Relaxed structures from a DFT study of interstitial H next to interstitial H in CaF2 (Fm-3m)

They can include metastable forms and reference structures, such as a clean host or a free molecule. Learned potentials proposed many of the starting structures, and made any amorphous part.

A periodic cell (Ca40F80H2, charge +2), relaxed in HSE06:
122
Lattice="-5.4676 8.2014 8.2014 -8.2014 8.2014 -5.4676 -8.2014 -5.4676 8.2014" pbc="T T T"
F -6.84 6.849 -4.11
Ca -8.192 5.481 -2.742
F -6.798 4.112 -1.374
F -4.067 4.156 -1.401
F -9.577 6.834 -1.37
F -6.865 6.85 -1.365
F -9.605 9.567 -1.369
Ca -2.785 2.687 0.039
Ca -8.15 2.782 -0.039
Ca -10.928 5.488 -0.019
Ca -5.5 5.478 0.016
Ca -8.234 8.19 -0.004
Ca -10.97 10.919 -0.021
F -4.132 4.078 1.347
F -12.37 4.192 1.334
F -6.868 1.313 1.4
F -4.137 1.357 1.374
F -1.407 1.363 1.362
F -14.968 4.011 1.4
F -9.615 4.05 1.383
F -6.86 4.086 1.372
F -9.588 6.811 1.377
F -6.854 6.818 1.368
F -12.333 6.858 1.393
F -12.314 9.571 1.377
F -9.591 9.556 1.366
F -12.29 12.301 1.356
H -9.672 1.26 2.48
Ca -2.742 -0.012 2.741
Ca -5.486 2.732 2.74
Ca -11.168 3.003 2.743
Ca -8.219 5.465 2.74
Ca -10.947 8.197 2.75
Ca -13.72 5.543 2.768
Ca -13.634 10.953 2.755
Ca -13.676 16.384 2.753
F -9.719 1.244 3.646
F -6.752 -1.515 4.123
F -4.095 -1.38 4.109
F -4.165 1.348 4.104
F -12.384 1.516 4.078
F -9.631 4.023 4.13
F -15.094 4.141 4.1
F -6.862 4.092 4.101
F -4.121 4.079 4.078
F -12.393 4.219 4.136
F -9.568 6.813 4.11
F -15.055 6.879 4.143
F -12.312 6.878 4.127
F -6.834 6.857 4.091
F -15.009 9.579 4.147
F -12.282 9.591 4.123
F -9.54 9.578 4.1
F -14.999 12.305 4.102
F -12.238 12.322 4.097
F -15.027 15.038 4.103
F -6.926 1.305 4.154
F -9.418 -1.242 4.553
Ca -11.224 0.203 5.437
Ca -5.447 -0.007 5.51
Ca -13.775 2.812 5.494
Ca -8.154 2.799 5.519
Ca -16.444 5.47 5.464
Ca -10.94 5.507 5.509
Ca -5.455 5.473 5.451
Ca -13.651 8.218 5.512
Ca -8.183 8.205 5.461
Ca -16.362 10.934 5.471
Ca -10.917 10.939 5.46
H -9.464 -1.259 5.72
F -9.626 1.359 6.614
F -6.908 -1.399 6.834
F -9.576 -1.319 6.787
F -12.391 1.445 6.845
F -15.079 4.129 6.846
F -12.313 4.127 6.837
F -9.555 4.11 6.849
F -6.812 4.114 6.835
F -17.796 6.825 6.788
F -9.548 6.852 6.833
F -6.815 6.859 6.824
F -17.75 9.525 6.791
F -9.543 9.584 6.829
F -17.711 12.263 6.835
F -14.995 12.307 6.839
F -6.848 1.377 6.876
F -15.046 6.828 6.911
F -12.307 6.853 6.862
F -15.022 9.566 6.926
F -12.27 9.592 6.854
Ca -16.452 8.147 8.149
Ca -10.939 2.759 8.191
Ca -13.665 5.444 8.211
Ca -8.168 5.48 8.205
Ca -10.902 8.192 8.185
Ca -19.085 10.861 8.166
Ca -8.152 0.056 8.253
F -9.582 -1.364 9.476
F -12.297 1.35 9.54
F -9.557 1.374 9.491
F -17.756 6.826 9.526
F -20.472 9.546 9.542
F -15.049 4.093 9.554
F -12.291 4.076 9.565
F -9.525 4.074 9.556
F -12.213 6.758 9.557
F -9.538 6.821 9.566
F -15.027 9.521 9.614
F -17.695 9.602 9.569
F -14.978 6.844 9.788
Ca -10.953 -0.016 10.89
Ca -13.664 2.695 10.894
Ca -16.45 5.404 10.884
Ca -10.829 5.391 10.909
Ca -19.157 8.21 10.892
Ca -13.38 8 10.965
F -17.678 6.898 12.248
F -12.292 1.325 12.275
F -12.211 3.984 12.266
F -14.973 4.18 12.273
Ca -13.436 5.2 13.66
F -14.989 4.152 15.019

A periodic cell (Ca40F80H2), relaxed in HSE06:
122
Lattice="-5.4676 8.2014 8.2014 -8.2014 8.2014 -5.4676 -8.2014 -5.4676 8.2014" pbc="T T T"
F -6.837 6.838 -4.096
Ca -8.202 5.467 -2.732
F -6.835 4.095 -1.365
F -4.1 4.098 -1.362
F -9.565 6.833 -1.363
F -6.833 6.82 -1.362
F -9.584 9.553 -1.382
Ca -0.001 0.001 0
Ca -8.202 2.733 0
Ca -2.733 2.733 0
Ca -10.935 5.467 -0.001
Ca -5.466 5.461 0
Ca -8.191 8.177 0.01
Ca -10.96 10.944 0.01
F -6.835 1.363 1.367
F -4.1 1.366 1.37
F -1.364 1.37 1.366
F -12.302 4.105 1.365
F -9.568 4.096 1.367
F -6.834 4.094 1.368
F -4.1 4.099 1.369
F -12.302 6.836 1.366
F -9.565 6.821 1.368
F -6.833 6.819 1.37
F -9.601 9.535 1.4
F -12.316 9.572 1.368
F -12.316 12.304 1.37
Ca -8.199 0.001 2.736
Ca -2.737 -0.003 2.732
Ca -10.934 2.734 2.732
Ca -5.469 2.732 2.735
Ca -13.668 5.467 2.728
Ca -8.201 5.461 2.736
Ca -10.942 8.193 2.739
Ca -13.674 10.937 2.735
F -6.835 -1.367 4.098
F -4.1 -1.365 4.1
F -12.3 1.362 4.096
F -9.568 1.365 4.099
F -6.835 1.367 4.101
F -4.104 1.37 4.104
F -15.035 4.105 4.087
F -12.301 4.098 4.098
F -9.569 4.097 4.1
F -6.839 4.099 4.102
F -4.114 4.101 4.105
F -15.035 6.837 4.086
F -12.304 6.831 4.102
F -9.568 6.831 4.102
F -6.835 6.833 4.103
F -15.037 9.57 4.099
F -12.301 9.571 4.099
F -9.57 9.564 4.116
F -15.035 12.304 4.101
F -12.304 12.304 4.104
F -15.037 15.037 4.102
Ca -16.393 5.477 5.444
Ca -8.202 -2.734 5.467
Ca -10.934 -0.003 5.468
Ca -5.469 0 5.467
Ca -13.662 2.726 5.461
Ca -8.202 2.733 5.467
Ca -10.931 5.465 5.466
Ca -5.472 5.469 5.47
Ca -13.663 8.208 5.462
Ca -8.202 8.198 5.473
Ca -16.403 10.94 5.465
Ca -10.937 10.934 5.473
F -6.835 -4.1 6.829
F -9.568 -1.368 6.83
F -6.834 -1.367 6.828
F -12.301 1.363 6.832
F -9.569 1.366 6.832
F -6.839 1.368 6.833
F -15.004 4.067 6.801
F -12.289 4.097 6.832
F -9.565 4.099 6.834
F -6.838 4.101 6.835
F -12.289 6.83 6.834
F -9.564 6.833 6.835
F -6.834 6.834 6.837
F -17.803 6.867 6.802
F -15.003 6.866 6.802
F -17.771 9.583 6.831
F -15.04 9.581 6.833
F -12.303 9.565 6.835
F -9.569 9.567 6.841
F -17.77 12.308 6.833
F -15.036 12.305 6.835
H -16.614 5.257 7.991
Ca -8.201 0.002 8.196
Ca -10.931 2.731 8.199
Ca -13.645 5.457 8.191
Ca -8.201 5.467 8.202
Ca -16.413 8.225 8.191
Ca -10.934 8.2 8.202
Ca -19.138 10.94 8.201
H -16.192 5.677 8.412
F -9.565 -1.366 9.555
F -12.304 1.368 9.565
F -9.568 1.367 9.565
F -15.003 4.067 9.601
F -12.289 4.099 9.564
F -9.564 4.101 9.567
F -15.02 6.849 9.583
F -12.299 6.83 9.564
F -9.568 6.833 9.568
F -17.802 6.867 9.601
F -20.505 9.571 9.57
F -17.771 9.581 9.563
F -15.039 9.569 9.564
Ca -10.942 0.005 10.928
Ca -13.663 2.727 10.943
Ca -10.934 5.468 10.934
Ca -19.144 8.208 10.942
Ca -16.413 5.457 10.959
F -12.301 1.365 12.305
F -15.04 4.099 12.315
F -12.303 4.101 12.299
F -17.771 6.829 12.316
F -15.039 6.83 12.303
F -15.036 4.1 15.04

A periodic cell (Ca40F80H2, charge +2), relaxed in DD-r2SCAN (45.6% exact exchange):
122
Lattice="-5.4035 8.1053 8.1053 -8.1053 8.1053 -5.4035 -8.1053 -5.4035 8.1053" pbc="T T T"
F -6.755 6.767 -4.058
Ca -8.098 5.414 -2.707
F -6.717 4.064 -1.356
F -4.014 4.105 -1.375
F -9.464 6.755 -1.354
F -9.488 9.457 -1.353
F -6.782 6.769 -1.347
Ca -8.055 2.749 -0.03
Ca -2.752 2.656 0.03
Ca -10.801 5.425 -0.019
Ca -5.434 5.415 0.018
Ca -8.136 8.099 -0.001
Ca -10.838 10.792 -0.018
F -1.389 1.349 1.346
F -4.081 4.031 1.334
F -12.228 4.143 1.313
F -12.149 12.158 1.341
F -6.794 1.299 1.375
F -4.09 1.34 1.356
F -14.79 3.963 1.388
F -9.5 4.006 1.362
F -6.776 4.042 1.36
F -9.475 6.735 1.362
F -6.775 6.745 1.353
F -12.187 6.774 1.374
F -9.474 9.45 1.352
F -12.167 9.457 1.361
H -9.539 1.274 2.527
Ca -2.71 -0.01 2.707
Ca -5.42 2.699 2.709
Ca -11.033 2.962 2.705
Ca -8.123 5.404 2.709
Ca -13.559 5.476 2.735
Ca -10.817 8.104 2.717
Ca -13.479 10.823 2.719
Ca -13.515 16.19 2.721
F -9.579 1.257 3.688
F -12.232 1.495 4.024
F -4.07 4.034 4.032
F -6.754 6.77 4.043
F -6.681 -1.494 4.081
F -4.052 -1.362 4.058
F -6.835 1.29 4.093
F -4.109 1.334 4.055
F -9.516 3.987 4.072
F -6.781 4.04 4.052
F -14.915 4.091 4.051
F -12.248 4.165 4.091
F -9.457 6.74 4.062
F -14.883 6.799 4.086
F -12.169 6.793 4.077
F -14.836 9.466 4.095
F -12.141 9.475 4.074
F -9.43 9.47 4.053
F -14.828 12.159 4.055
F -12.102 12.176 4.05
F -14.852 14.86 4.055
F -9.334 -1.255 4.418
Ca -5.384 -0.008 5.44
Ca -11.079 0.199 5.379
Ca -13.609 2.778 5.429
Ca -8.067 2.755 5.441
Ca -16.249 5.409 5.396
Ca -10.813 5.44 5.441
Ca -5.394 5.406 5.389
Ca -13.495 8.121 5.444
Ca -8.088 8.106 5.397
Ca -16.173 10.803 5.411
Ca -10.791 10.811 5.396
H -9.374 -1.273 5.579
F -9.464 -1.324 6.631
F -9.502 1.323 6.578
F -17.585 6.746 6.712
F -6.736 6.774 6.744
F -17.539 9.412 6.721
F -9.435 9.468 6.746
F -6.833 -1.38 6.75
F -12.243 1.429 6.767
F -6.764 1.36 6.782
F -14.902 4.082 6.769
F -12.168 4.075 6.757
F -9.446 4.051 6.76
F -6.736 4.06 6.753
F -14.87 6.749 6.811
F -12.164 6.771 6.781
F -9.436 6.765 6.753
F -12.13 9.479 6.772
F -17.506 12.12 6.756
F -14.822 12.161 6.76
F -14.846 9.452 6.869
Ca -8.066 0.057 8.142
Ca -10.81 2.724 8.101
Ca -13.506 5.382 8.11
Ca -8.075 5.41 8.106
Ca -16.25 8.049 8.069
Ca -10.777 8.094 8.087
Ca -18.863 10.736 8.072
F -9.47 -1.346 9.341
F -12.152 1.336 9.43
F -9.446 1.357 9.399
F -9.414 4.024 9.442
F -17.552 6.747 9.428
F -12.074 6.677 9.444
F -20.235 9.438 9.433
F -12.149 4.032 9.454
F -14.87 4.055 9.451
F -9.429 6.741 9.452
F -17.483 9.486 9.46
F -14.814 6.784 9.632
F -14.852 9.43 9.58
Ca -10.821 -0.015 10.767
Ca -13.504 2.666 10.77
Ca -10.707 5.329 10.782
Ca -16.249 5.352 10.769
Ca -13.237 7.908 10.831
Ca -18.933 8.114 10.77
F -12.148 1.313 12.133
F -12.069 3.941 12.119
F -14.801 4.119 12.138
F -17.482 6.816 12.118
Ca -13.283 5.144 13.506
F -14.816 4.1 14.849

A periodic cell (Ca40F80H2), relaxed in DD-r2SCAN (45.6% exact exchange):
122
Lattice="-5.4035 8.1053 8.1053 -8.1053 8.1053 -5.4035 -8.1053 -5.4035 8.1053" pbc="T T T"
F -6.758 6.758 -4.049
Ca -8.107 5.403 -2.7
F -9.472 9.441 -1.366
F -6.755 4.049 -1.349
F -4.052 4.051 -1.347
F -6.753 6.743 -1.347
F -9.453 6.753 -1.347
Ca -0.001 0.002 0
Ca -8.106 2.702 0.001
Ca -2.701 2.701 0
Ca -10.807 5.404 0
Ca -5.402 5.399 0
Ca -8.096 8.086 0.009
Ca -10.827 10.816 0.009
F -1.348 1.354 1.35
F -12.157 4.056 1.35
F -12.158 6.756 1.35
F -6.755 1.349 1.352
F -4.053 1.35 1.353
F -9.456 4.05 1.351
F -6.754 4.048 1.352
F -4.053 4.052 1.352
F -9.454 6.744 1.353
F -6.753 6.742 1.354
F -9.487 9.425 1.38
F -12.169 9.459 1.352
F -12.169 12.161 1.354
Ca -8.102 0.003 2.705
Ca -2.705 -0.003 2.699
Ca -10.806 2.702 2.7
Ca -5.404 2.701 2.703
Ca -13.508 5.404 2.698
Ca -8.105 5.399 2.704
Ca -10.814 8.098 2.708
Ca -13.513 10.809 2.703
F -12.155 1.347 4.049
F -14.858 4.057 4.042
F -12.156 4.051 4.05
F -14.858 6.758 4.041
F -6.755 -1.35 4.051
F -4.053 -1.349 4.052
F -9.455 1.35 4.052
F -6.754 1.352 4.054
F -4.055 1.354 4.056
F -9.457 4.05 4.052
F -6.757 4.052 4.054
F -4.064 4.054 4.056
F -12.159 6.751 4.054
F -9.456 6.752 4.054
F -6.755 6.753 4.056
F -14.86 9.459 4.052
F -12.157 9.46 4.052
F -9.458 9.453 4.065
F -14.86 12.161 4.053
F -12.16 12.16 4.056
F -14.861 14.861 4.054
Ca -8.106 -2.701 5.404
Ca -10.806 -0.002 5.404
Ca -5.404 0.001 5.403
Ca -13.502 2.695 5.397
Ca -8.106 2.702 5.404
Ca -16.201 5.413 5.384
Ca -10.803 5.402 5.402
Ca -5.408 5.405 5.406
Ca -13.502 8.113 5.398
Ca -8.106 8.103 5.408
Ca -16.211 10.812 5.402
Ca -10.808 10.807 5.408
F -14.831 4.022 6.724
F -17.592 6.783 6.724
F -14.829 6.785 6.726
F -6.755 -4.051 6.751
F -9.456 -1.351 6.752
F -6.754 -1.35 6.75
F -12.156 1.348 6.753
F -9.457 1.351 6.752
F -6.757 1.352 6.754
F -12.147 4.05 6.752
F -9.453 4.052 6.754
F -6.758 4.053 6.755
F -12.147 6.751 6.754
F -9.453 6.753 6.755
F -6.754 6.755 6.757
F -17.563 9.468 6.751
F -14.863 9.467 6.753
F -12.158 9.455 6.756
F -9.457 9.456 6.759
F -17.562 12.163 6.754
F -14.86 12.161 6.755
H -16.418 5.196 7.898
Ca -8.105 0.002 8.101
Ca -10.803 2.7 8.104
Ca -13.489 5.395 8.097
Ca -8.105 5.404 8.106
Ca -16.22 8.125 8.096
Ca -10.806 8.105 8.106
Ca -18.914 10.812 8.106
H -16.003 5.611 8.313
F -9.454 -1.349 9.446
F -12.159 1.352 9.453
F -9.456 1.352 9.454
F -14.829 4.024 9.487
F -12.147 4.052 9.453
F -9.453 4.054 9.455
F -17.59 6.785 9.487
F -14.844 6.77 9.472
F -12.156 6.751 9.453
F -9.457 6.754 9.455
F -20.265 9.459 9.458
F -17.563 9.467 9.453
F -14.863 9.457 9.453
Ca -10.814 0.006 10.799
Ca -13.502 2.696 10.815
Ca -16.22 5.394 10.827
Ca -10.806 5.404 10.807
Ca -18.92 8.112 10.814
F -12.157 1.35 12.162
F -14.863 4.051 12.169
F -12.158 4.054 12.157
F -17.563 6.751 12.169
F -14.863 6.751 12.159
F -14.86 4.053 14.863

A periodic cell (Ca40F80H2, charge +2), relaxed in r2SCAN:
122
Lattice="-5.4383 8.1575 8.1575 -8.1575 8.1575 -5.4383 -8.1575 -5.4383 8.1575" pbc="T T T"
F -6.798 6.811 -4.084
Ca -8.15 5.449 -2.725
F -6.763 4.09 -1.364
F -4.046 4.132 -1.38
F -9.526 6.799 -1.363
F -6.827 6.813 -1.355
F -9.549 9.518 -1.361
Ca -2.769 2.672 0.03
Ca -8.108 2.767 -0.03
Ca -5.472 5.449 0.021
Ca -10.87 5.461 -0.02
Ca -8.189 8.152 -0.001
Ca -10.907 10.862 -0.018
F -4.108 4.056 1.344
F -12.307 4.171 1.321
F -6.831 1.307 1.38
F -4.114 1.349 1.364
F -1.398 1.357 1.355
F -14.884 3.987 1.398
F -9.562 4.037 1.369
F -6.821 4.067 1.37
F -12.265 6.819 1.383
F -9.536 6.781 1.37
F -6.819 6.787 1.362
F -12.246 9.519 1.369
F -9.534 9.512 1.362
F -12.227 12.235 1.351
H -9.595 1.287 2.573
Ca -2.727 -0.01 2.725
Ca -5.454 2.715 2.727
Ca -11.105 2.985 2.719
Ca -8.177 5.439 2.727
Ca -10.887 8.157 2.734
Ca -13.566 10.893 2.737
Ca -13.603 16.293 2.739
Ca -13.647 5.514 2.753
F -9.631 1.273 3.737
F -6.726 -1.503 4.104
F -4.079 -1.371 4.084
F -6.876 1.298 4.117
F -4.134 1.342 4.081
F -12.308 1.504 4.053
F -9.578 4.016 4.098
F -15.012 4.118 4.077
F -6.825 4.066 4.078
F -4.096 4.059 4.058
F -12.327 4.193 4.116
F -14.979 6.844 4.114
F -12.247 6.839 4.104
F -9.518 6.785 4.088
F -6.797 6.812 4.069
F -14.932 9.526 4.122
F -12.22 9.538 4.099
F -9.49 9.531 4.079
F -14.924 12.237 4.08
F -12.181 12.255 4.076
F -14.947 14.955 4.082
F -9.403 -1.272 4.42
Ca -11.158 0.199 5.424
Ca -16.354 5.444 5.43
Ca -5.428 5.439 5.423
Ca -8.139 8.158 5.431
Ca -16.276 10.872 5.446
Ca -10.862 10.881 5.431
Ca -5.419 -0.007 5.475
Ca -13.699 2.796 5.463
Ca -8.12 2.773 5.476
Ca -10.882 5.476 5.476
Ca -13.582 8.174 5.48
H -9.439 -1.286 5.583
F -9.567 1.334 6.622
F -9.528 -1.335 6.668
F -6.875 -1.389 6.794
F -12.326 1.44 6.815
F -6.808 1.368 6.826
F -14.999 4.108 6.811
F -12.246 4.102 6.8
F -9.507 4.079 6.805
F -6.781 4.085 6.796
F -17.698 6.79 6.754
F -12.242 6.815 6.824
F -9.496 6.809 6.796
F -6.779 6.816 6.787
F -17.651 9.472 6.763
F -12.207 9.541 6.814
F -9.494 9.529 6.788
F -17.618 12.198 6.8
F -14.917 12.24 6.802
F -14.966 6.792 6.856
F -14.942 9.514 6.916
Ca -16.354 8.101 8.123
Ca -10.843 8.148 8.137
Ca -18.984 10.802 8.124
Ca -8.119 0.058 8.192
Ca -10.879 2.743 8.154
Ca -13.594 5.416 8.161
Ca -8.126 5.445 8.159
F -9.531 -1.355 9.399
F -12.231 1.343 9.491
F -9.507 1.366 9.459
F -9.474 4.05 9.504
F -14.965 4.08 9.51
F -12.226 4.056 9.515
F -12.147 6.719 9.5
F -17.664 6.79 9.489
F -9.488 6.784 9.513
F -20.366 9.496 9.494
F -17.598 9.548 9.521
F -14.945 9.494 9.646
F -14.906 6.824 9.693
Ca -10.891 -0.016 10.835
Ca -13.591 2.682 10.839
Ca -16.353 5.386 10.839
Ca -19.054 8.166 10.84
Ca -10.774 5.363 10.852
Ca -13.315 7.959 10.891
F -12.225 1.32 12.211
F -12.146 3.966 12.199
F -14.895 4.142 12.217
F -17.596 6.86 12.198
Ca -13.368 5.174 13.596
F -14.911 4.122 14.946

A periodic cell (Ca40F80H2), relaxed in r2SCAN:
122
Lattice="-5.4383 8.1575 8.1575 -8.1575 8.1575 -5.4383 -8.1575 -5.4383 8.1575" pbc="T T T"
F -6.801 6.802 -4.074
Ca -8.159 5.438 -2.717
F -6.799 4.075 -1.358
F -4.078 4.077 -1.355
F -9.514 6.797 -1.356
F -6.796 6.786 -1.355
F -9.534 9.501 -1.376
Ca -0.001 0.002 0
Ca -8.158 2.719 0.001
Ca -2.719 2.719 0
Ca -10.876 5.438 0
Ca -5.437 5.434 0
Ca -8.148 8.137 0.01
Ca -10.898 10.886 0.009
F -6.798 1.358 1.36
F -4.079 1.359 1.362
F -1.357 1.363 1.359
F -12.236 4.083 1.358
F -9.517 4.076 1.36
F -6.797 4.074 1.361
F -4.079 4.078 1.362
F -12.236 6.8 1.359
F -9.514 6.786 1.361
F -6.796 6.785 1.363
F -12.248 9.521 1.361
F -9.549 9.485 1.391
F -12.248 12.239 1.363
Ca -8.154 0.003 2.722
Ca -2.723 -0.003 2.716
Ca -10.876 2.719 2.717
Ca -5.439 2.719 2.72
Ca -13.595 5.438 2.715
Ca -8.157 5.433 2.722
Ca -10.884 8.149 2.725
Ca -13.6 10.879 2.721
F -6.798 -1.359 4.077
F -4.079 -1.357 4.078
F -12.233 1.355 4.075
F -9.516 1.359 4.078
F -6.797 1.361 4.08
F -4.081 1.363 4.082
F -14.954 4.083 4.067
F -12.235 4.077 4.076
F -9.518 4.076 4.078
F -6.801 4.078 4.08
F -4.091 4.08 4.082
F -14.954 6.801 4.066
F -12.238 6.794 4.081
F -9.517 6.795 4.08
F -6.799 6.797 4.082
F -14.956 9.52 4.078
F -12.234 9.521 4.077
F -9.519 9.514 4.092
F -14.955 12.239 4.079
F -12.238 12.238 4.082
F -14.956 14.957 4.08
Ca -8.158 -2.719 5.438
Ca -10.876 -0.002 5.439
Ca -5.439 0.001 5.438
Ca -13.588 2.712 5.431
Ca -8.158 2.719 5.438
Ca -16.305 5.448 5.418
Ca -10.873 5.436 5.437
Ca -5.443 5.44 5.441
Ca -13.589 8.166 5.433
Ca -8.158 8.155 5.443
Ca -16.315 10.882 5.436
Ca -10.878 10.877 5.443
F -6.799 -4.077 6.794
F -9.517 -1.36 6.795
F -6.798 -1.359 6.793
F -12.235 1.357 6.796
F -9.518 1.359 6.795
F -6.801 1.361 6.797
F -14.925 4.046 6.766
F -12.224 4.076 6.795
F -9.514 4.078 6.798
F -6.801 4.079 6.799
F -17.707 6.829 6.766
F -14.923 6.83 6.767
F -12.225 6.794 6.797
F -9.514 6.797 6.799
F -6.798 6.798 6.801
F -17.676 9.53 6.795
F -14.958 9.529 6.797
F -12.237 9.515 6.799
F -9.518 9.516 6.803
F -17.675 12.241 6.797
F -14.956 12.24 6.798
H -16.525 5.229 7.948
Ca -13.575 5.429 8.148
Ca -16.325 8.178 8.148
Ca -8.157 0.002 8.153
Ca -10.873 2.718 8.156
Ca -8.157 5.439 8.158
Ca -10.876 8.157 8.158
Ca -19.036 10.881 8.158
H -16.104 5.648 8.368
F -9.514 -1.358 9.506
F -12.238 1.361 9.514
F -9.517 1.361 9.515
F -14.923 4.048 9.549
F -12.225 4.078 9.514
F -9.514 4.08 9.516
F -17.705 6.83 9.55
F -14.938 6.815 9.534
F -12.234 6.795 9.514
F -9.518 6.797 9.516
F -20.396 9.52 9.519
F -17.676 9.529 9.513
F -14.958 9.518 9.514
Ca -10.884 0.006 10.869
Ca -13.589 2.713 10.885
Ca -16.325 5.429 10.898
Ca -10.876 5.439 10.876
Ca -19.042 8.165 10.884
F -12.234 1.358 12.24
F -14.958 4.077 12.248
F -12.237 4.08 12.235
F -17.676 6.794 12.248
F -14.958 6.794 12.237
F -14.956 4.079 14.959
